Relaxed structures: amorphous Fe65B27Ta8

A learned potential made each cell by melting and quenching, and DFT then relaxed it at 0 K.

A cell of the glass, with its volume free (B26Fe63Ta8), relaxed in r2SCAN:
97
Lattice="10.0822 0 0 0 10.0822 0 0 0 10.0822" pbc="T T T"
Fe 8.718 2.064 0.044
Fe 7.494 4.646 0.027
Fe 6.566 1.047 0.302
B 5.912 3.125 0.263
Fe 4.347 10.078 0.555
Fe 3.767 3.686 0.665
Fe 0.209 0.135 0.935
Fe 9.768 4.21 1.094
B 7.427 6.801 1.11
Fe 5.991 8.397 1.262
Fe 3.766 6.148 1.367
Fe 1.078 6.195 1.44
B 4.008 8.25 1.492
Fe 2.08 8.642 1.519
Fe 5.809 4.874 1.68
Fe 2.558 1.42 1.828
Fe 9.642 8.041 1.874
Fe 7.556 3.093 2.001
B 5.91 0.258 2.129
Fe 0.113 2.091 2.107
Fe 5.102 2.25 2.093
Fe 1.967 3.944 2.102
Fe 8.031 0.218 2.163
Fe 8.623 5.866 2.44
B 7.645 7.921 2.489
B 2.384 5.813 2.929
Fe 4.018 10.049 2.948
Fe 4.008 4.596 3.368
Ta 0.938 9.737 3.526
Fe 0.036 4.292 3.645
Fe 6.441 6.311 3.621
Fe 0.784 7.016 3.655
Ta 3.67 7.577 3.69
Fe 6.193 8.798 3.713
B 7.917 4.459 3.832
B 8.691 7.544 3.846
Ta 8.783 2.022 4.023
Fe 6.234 1.069 4.097
Fe 1.59 2.358 4.14
Fe 6.129 3.606 4.188
Fe 8.346 9.501 4.51
Fe 4.16 2.2 4.604
B 4.697 9.712 4.934
Fe 2.175 5.609 4.983
Fe 8.959 5.878 4.97
Fe 2.74 0.397 5.08
B 3.403 4.037 5.308
B 7.051 5.199 5.339
B 2.069 7.964 5.252
B 5.198 7.766 5.363
B 0.155 3.042 5.566
Fe 4.979 5.57 5.558
Fe 10.019 8.07 5.618
Fe 7.353 7.353 5.712
Fe 0.18 0.714 5.814
B 6.126 2.436 5.903
Fe 8.288 3.643 5.995
B 3.524 6.998 5.962
Fe 7.706 1.166 6.094
Fe 6.332 9.355 6.242
Fe 1.955 3.097 6.449
B 6.229 4.122 6.443
B 1.606 9.242 6.382
Fe 0.348 5.009 6.521
Fe 3.721 8.895 6.638
B 8.478 9.106 6.608
Fe 4.884 0.95 6.795
Fe 4.4 3.251 6.919
Fe 3.124 5.31 7.198
Fe 1.75 7.245 7.243
Fe 2.272 1.008 7.417
Fe 5.38 7.195 7.364
Fe 9.745 2.253 7.523
Fe 7.435 5.516 7.52
Fe 9.146 7.144 7.702
B 7.3 8.235 7.759
Fe 0.183 9.419 7.877
B 1.393 4.266 8.123
B 2.228 9.041 8.099
Fe 8.068 0.371 8.178
Ta 6.889 2.697 8.188
B 0.648 5.939 8.426
B 3.009 3.624 8.53
B 3.761 9.99 8.5
Fe 9.359 4.293 8.641
Fe 5.766 9.419 8.683
Ta 5.054 4.889 8.907
B 10.029 0.863 9.093
Fe 4.251 1.939 9.18
Ta 3.726 7.691 9.29
Fe 6.607 6.939 9.368
Fe 2.255 5.4 9.649
Fe 0.888 7.834 9.555
Fe 2.084 0.132 9.718
Ta 1.332 2.64 9.82
Fe 9.183 6.285 9.996
Ta 8.288 8.85 9.976

A cell of the glass, with its volume free (B28Fe67Ta8), relaxed in r2SCAN:
103
Lattice="10.2385 0 0 0 10.2385 0 0 0 10.2385" pbc="T T T"
Fe 3.641 1.047 0.145
Fe 2.931 3.689 0.275
B 8.333 1.672 0.399
Fe 1.298 5.709 0.377
Fe 9.553 10.127 0.393
Fe 6.071 1.567 0.545
Fe 5.774 4.74 0.495
Fe 4.045 6.616 0.458
B 2.224 7.741 0.483
B 6.389 6.879 0.767
B 1.026 3.482 1.245
Fe 8.222 8.284 1.224
Ta 5.558 9.16 1.322
B 9.701 6.677 1.38
Fe 7.577 3.335 1.453
B 0.888 0.173 1.666
Fe 9.65 4.65 1.705
Fe 4.542 3.069 1.807
Fe 0.694 8.243 1.928
Fe 2.239 1.859 2.143
B 4.358 5.182 2.075
Fe 2.802 9.54 2.105
Fe 7.498 0.508 2.164
Ta 9.719 1.947 2.331
Fe 7.818 6.105 2.275
Fe 2.459 4.646 2.364
B 9.485 9.756 2.439
Fe 5.465 6.742 2.579
Fe 4.536 0.877 2.716
B 6.2 2.135 2.692
Fe 2.895 7.021 2.661
Fe 6.128 4.283 3.086
Fe 0.308 6.155 3.302
Fe 7.141 8.292 3.493
Fe 0.733 3.818 3.583
Fe 4.545 8.682 3.724
Fe 0.911 10.194 3.771
Fe 8.464 4.324 3.875
B 1.342 1.911 4.022
B 6.679 6.084 4.046
B 1.303 7.916 4.006
Fe 9.506 8.189 3.978
Fe 8.65 0.096 4.305
Fe 7.47 2.258 4.336
Fe 2.997 3.226 4.31
B 2.126 5.452 4.263
B 2.65 8.931 4.253
Fe 4.351 5.295 4.4
Fe 5.141 2.558 4.568
Fe 3.096 0.732 4.728
Ta 6.007 0.11 4.85
Fe 9.775 2.076 4.968
Fe 8.363 6.442 5.172
Fe 3.013 7.074 5.359
Fe 5.646 7.348 5.381
B 1.26 2.972 5.455
Fe 6.617 4.71 5.629
Fe 10.009 4.553 5.678
Fe 0.611 6.74 5.759
Fe 7.67 8.621 5.86
Fe 1.332 9.002 5.921
B 8.386 3.189 6.009
B 0.196 0.484 6.144
Fe 3.829 9.122 6.117
B 9.545 9.201 6.082
B 2.681 2.374 6.324
B 4.724 5.709 6.527
Fe 4.408 3.665 6.633
Ta 2.225 4.79 6.575
Fe 6.431 2.629 6.752
Ta 8.214 0.897 6.925
Fe 4.399 1.189 7.007
Fe 6.972 6.869 7.442
Fe 5.978 9.465 7.388
Fe 2.099 0.421 7.528
Ta 0.254 2.564 7.51
Fe 8.409 4.699 7.478
Fe 9.448 7.428 7.541
Fe 4.573 7.311 7.828
B 7.918 8.893 7.859
Fe 6.018 4.786 8.138
Ta 2.054 7.67 8.124
B 3.917 9.5 8.079
Fe 10.125 9.843 8.247
B 6.177 1.232 8.307
Fe 0.349 5.465 8.281
Fe 2.822 2.621 8.384
Fe 3.626 5.216 8.741
Fe 7.516 2.881 9.04
B 9.228 1.454 9.113
Fe 5.002 2.862 9.069
B 1.477 3.993 9.067
B 5.311 0.022 9.29
B 8.611 8.463 9.349
Fe 7.528 0.1 9.446
B 5.788 6.356 9.374
Fe 6.458 8.228 9.432
Ta 8.271 5.891 9.837
Fe 9.684 3.539 9.887
Fe 0.132 7.691 9.883
Fe 3.811 8.841 9.87
Fe 1.055 1.73 10.048
Fe 1.657 9.646 10.074

A cell of the glass, with its volume free (B26Fe63Ta8), relaxed in r2SCAN:
97
Lattice="10.0652 0 0 0 10.0652 0 0 0 10.0652" pbc="T T T"
B 7.525 4.01 0.065
B 6.001 7.832 0.414
Ta 9.716 0.677 0.647
Fe 1.162 6.586 0.563
Fe 1.187 4.09 1.147
Fe 5.005 1.327 1.231
Fe 7.369 9.525 1.191
B 8.187 2.859 1.323
B 3.75 9.526 1.318
Fe 9.529 7.974 1.502
Fe 3.72 3.717 1.584
Fe 4.987 6.215 1.588
Fe 6.275 3.739 1.663
Fe 7.389 7.036 1.658
Fe 1.706 9.072 1.693
Fe 8.652 4.882 1.764
Ta 2.231 1.532 2.043
B 3.392 7.939 2.244
Fe 5.403 8.57 2.249
Fe 2.639 5.738 2.325
B 0.266 6.004 2.278
Fe 7.457 1.396 2.515
Fe 9.83 2.538 2.558
B 6.796 5.471 2.737
B 5.834 0.301 3.242
Fe 9.748 9.859 3.19
Fe 3.738 9.948 3.297
Fe 5.111 2.375 3.387
Fe 4.86 4.855 3.46
Fe 7.58 8.989 3.539
B 1.664 9.917 3.639
Fe 0.543 4.572 3.68
Ta 1.335 7.574 3.686
Fe 2.638 3.275 3.836
Fe 8.747 6.36 3.763
Ta 7.64 3.63 3.862
B 8.764 1.499 4.108
Fe 3.947 7.262 4.068
Fe 6.309 6.868 4.199
Fe 0.847 1.509 4.515
B 9.175 8.174 4.775
Fe 2.656 5.365 4.938
Fe 6.77 1.205 5.002
B 4.361 3.703 4.972
Fe 5.552 9.113 5.065
B 9.3 4.675 5.237
Fe 4.22 1.695 5.374
B 7.48 8.311 5.495
Ta 2.914 9.562 5.599
Fe 0.364 6.324 5.72
Fe 8.759 0.084 5.765
Fe 4.912 5.548 5.773
B 2.336 2.114 5.869
Fe 8.913 2.686 5.919
Fe 1.023 3.742 5.897
Fe 7.571 5.422 5.92
Fe 6.124 3.368 6.034
B 4.467 7.57 6.046
Fe 0.617 8.758 6.073
B 5.026 0.371 6.547
Fe 2.54 7.052 6.667
Fe 0.832 1.082 6.836
B 7.338 1.819 6.935
Fe 6.323 7.319 6.94
Fe 8.75 7.572 6.923
Ta 3.539 3.814 7.141
Fe 9.472 4.849 7.427
B 1.55 5.236 7.45
Fe 6.951 9.765 7.396
B 6.058 5.076 7.466
Fe 4.39 8.889 7.634
Fe 3.176 1.222 7.67
Fe 5.518 1.75 7.917
B 7.702 5.97 7.914
Fe 4.393 6.259 8.049
Fe 1.997 9.145 8.017
Fe 7.496 3.689 8.072
Fe 8.948 1.571 8.206
Fe 1.215 3.212 8.24
Fe 0.639 7.052 8.35
Fe 9.7 9.374 8.403
B 1.108 1.183 8.837
B 5.631 7.822 8.828
B 0.67 5.038 9.156
Fe 7.778 7.997 9.173
B 7.879 0.034 9.304
Ta 5.114 3.796 9.488
Fe 2.744 5.153 9.452
Fe 6.387 5.934 9.484
Fe 5.528 9.77 9.642
Fe 2.84 2.54 9.729
Fe 8.835 5.792 9.665
Fe 9.456 3.321 9.787
Fe 2.606 0.237 9.898
B 1.054 8.576 9.904
Fe 7.088 1.835 9.965
Ta 3.476 7.724 9.974

A cell of the glass, with its volume free (B28Fe67Ta8), relaxed in r2SCAN:
103
Lattice="10.2443 0 0 0 10.2443 0 0 0 10.2443" pbc="T T T"
Fe 6.148 9.957 0.099
B 8.313 7.063 0.263
Fe 0.021 8.001 0.341
Ta 5.456 7.21 0.422
Fe 2.666 7.571 0.489
Ta 9.758 0.39 0.567
Fe 9.483 5.253 0.622
Fe 3.188 2.903 0.802
B 1.314 4.551 0.873
Fe 7.607 1.6 1.202
Fe 7.904 8.8 1.323
Fe 4.682 4.718 1.4
Fe 7.276 5.547 1.401
Fe 0.128 2.931 1.47
B 8.284 3.666 1.514
Fe 5.116 1.689 1.723
Fe 1.994 9.446 1.749
Fe 4.415 9.524 1.699
B 1.273 1.211 2.045
B 9.018 6.948 1.97
B 6.423 0.012 2.11
Ta 1.13 6.47 2.168
B 5.606 6.193 2.527
Fe 3.695 7.162 2.544
Fe 2.269 4.172 2.604
Fe 10.103 8.808 2.581
B 4.178 3.27 2.821
Fe 6.57 3.626 2.906
Fe 6.235 8.157 2.857
B 10.008 0.805 2.954
Fe 3.161 1.342 3.002
B 6.641 1.471 3.123
Fe 8.665 2.423 3.204
Fe 9.407 4.743 3.312
B 8.343 8.01 3.283
Fe 8.061 10.196 3.426
B 3.373 9.339 3.488
Fe 4.772 4.999 3.903
Fe 7.174 5.943 3.931
Fe 1.413 0.14 4.047
Fe 0.846 2.6 3.98
Fe 5.442 10.129 4.028
Fe 1.849 8.033 4.114
Fe 9.765 6.882 4.394
Fe 4.962 2.208 4.49
Fe 1.771 5.501 4.523
Fe 4.477 7.688 4.638
B 9.525 1.109 4.679
Fe 3.055 3.552 4.715
B 7.913 3.966 4.674
Fe 9.714 9.265 4.838
Fe 7.238 1.984 5.022
B 2.469 1.665 5.065
B 6.249 4.089 5.097
Fe 7.487 8.098 5.107
B 0.061 4.773 5.38
B 3.695 5.62 5.411
Fe 3.451 10.095 5.501
Fe 9.389 2.929 5.732
B 2.642 6.992 5.703
Fe 8.447 5.59 6.003
Fe 0.848 1.003 6.258
Ta 5.847 6.179 6.306
Fe 1.32 8.7 6.293
Fe 5.769 9.1 6.284
Fe 4.621 3.906 6.411
Ta 8.208 0.217 6.582
Fe 0.819 6.261 6.594
Fe 1.47 3.624 6.674
Fe 5.724 1.26 6.818
Fe 3.437 1.837 6.883
Fe 9.342 7.956 6.864
Fe 3.629 8.125 7.105
B 7.366 7.706 7.164
Ta 7.242 3.397 7.263
Fe 3.122 5.724 7.355
B 4.345 10.067 7.563
Fe 9.687 4.468 7.731
Fe 2.26 10.21 8.018
Fe 9.84 1.872 8.106
B 1.729 1.995 8.093
B 5.122 2.912 8.105
B 6.09 10.011 8.236
Fe 5.671 7.967 8.341
B 1.373 5.308 8.398
Fe 10.177 9.593 8.44
Fe 3.207 3.446 8.63
Fe 1.759 7.572 8.587
Fe 5.093 5.159 8.69
Ta 7.517 5.846 8.752
Fe 9.817 6.639 8.751
B 3.859 7 8.927
Fe 7.659 1.052 8.974
Fe 7.942 8.677 9.032
Fe 4.512 1.241 9.274
Fe 0.947 3.469 9.425
Fe 3.796 9.16 9.491
Fe 8.695 3.199 9.748
B 1.591 9.297 9.882
Fe 2.993 5.352 10.011
Fe 1.858 1.145 10.118
B 1.054 6.011 10.082
Ta 6.138 3.357 10.155
